Relaxed crystal structures

AgZnF3 (Pm-3m), relaxed in r2SCAN:
{"group": "Pm-3m", "cell": {"a": 3.984}, "sites": [["Ag", "1b", 0.5, 0.5, 0.5], ["Zn", "1a", 0, 0, 0], ["F", "3d", 0.5, 0, 0]]}

LiAgF3 (Im-3), relaxed in r2SCAN:
{"group": "Im-3", "cell": {"a": 7.578}, "sites": [["Ag", "2a", 0, 0, 0], ["Ag", "6b", 0, 0.5, 0.5], ["Li", "8c", 0.25, 0.25, 0.25], ["F", "24g", 0, 0.1839, 0.302]]}

Ag5Mg2F7 (Cmmm), relaxed in r2SCAN:
{"group": "Cmmm", "cell": {"a": 4.008, "b": 24.694, "c": 3.991}, "sites": [["Ag", "2c", 0.5, 0, 0.5], ["Ag", "4i", 0, 0.7073, 0], ["Ag", "4j", 0, 0.2087, 0.5], ["Mg", "4i", 0, 0.077, 0], ["F", "2a", 0, 0, 0], ["F", "4i", 0, 0.5802, 0], ["F", "4j", 0, 0.08, 0.5], ["F", "4i", 0, 0.1577, 0]]}

Ag6Mg3F10 (Cmmm), relaxed in r2SCAN:
{"group": "Cmmm", "cell": {"a": 3.981, "b": 32.576, "c": 3.968}, "sites": [["Ag", "4j", 0, 0.561, 0.5], ["Ag", "4i", 0, 0.7175, 0], ["Ag", "4j", 0, 0.2184, 0.5], ["Mg", "2a", 0, 0, 0], ["Mg", "4i", 0, 0.1179, 0], ["F", "2b", 0.5, 0, 0], ["F", "2d", 0, 0, 0.5], ["F", "4i", 0, 0.0593, 0], ["F", "4i", 0, 0.6206, 0], ["F", "4j", 0, 0.1204, 0.5], ["F", "4i", 0, 0.1794, 0]]}

Ag7Cr2F9 (P-3), relaxed in r2SCAN:
{"group": "P-3", "cell": {"a": 5.378, "c": 10.68}, "sites": [["Ag", "1a", 0, 0, 0], ["Ag", "6g", 0.3407, 0.0123, 0.4008], ["Cr", "2d", "1/3", "2/3", 0.1086], ["F", "3e", 0.5, 0, 0], ["F", "6g", 0.1632, 0.826, 0.2064]]}

Ag7Cr2F9 (P3), relaxed in r2SCAN:
{"group": "P3", "cell": {"a": 5.353, "c": 10.686}, "sites": [["Ag", "1a", 0, 0, 0], ["Ag", "3d", 0.0148, 0.3398, 0.4013], ["Ag", "3d", 0.3401, 0.3315, 0.6004], ["Cr", "1b", "1/3", "2/3", 0.902], ["Cr", "1c", "2/3", "1/3", 0.1188], ["F", "3d", 0.1037, 0.7612, 0.806], ["F", "3d", 0.3458, 0.243, 0.2179], ["F", "3d", 0.4403, -0.0006, 0.0115]]}

Ag7V2F9 (P1), relaxed in r2SCAN:
{"group": "P1", "cell": {"a": 5.475, "b": 5.528, "c": 10.335, "alpha": 88.14, "beta": 79.3, "gamma": 62.27}, "sites": [["Ag", "1a", 0, 0, 0], ["Ag", "1a", 0.0209, 0.4959, 0.9395], ["Ag", "1a", 0.1449, 0.259, 0.1745], ["Ag", "1a", 0.3808, 0.1426, 0.55], ["Ag", "1a", 0.4879, 0.5045, 0.0436], ["Ag", "1a", 0.5249, 0.9925, 0.9341], ["Ag", "1a", 0.6924, 0.7978, 0.1706], ["V", "1a", 0.0903, 0.8014, 0.4268], ["V", "1a", 0.6676, 0.4962, 0.6461], ["F", "1a", 0.3001, 0.5069, 0.3021], ["F", "1a", 0.324, 0.9759, 0.3569], ["F", "1a", 0.3528, 0.6067, 0.5478], ["F", "1a", 0.4755, 0.3717, 0.7757], ["F", "1a", 0.4785, 0.8601, 0.7319], ["F", "1a", 0.8464, 0.0023, 0.314], ["F", "1a", 0.848, 0.6215, 0.4965], ["F", "1a", 0.8724, 0.1075, 0.5594], ["F", "1a", 0.9719, 0.4035, 0.7286]]}
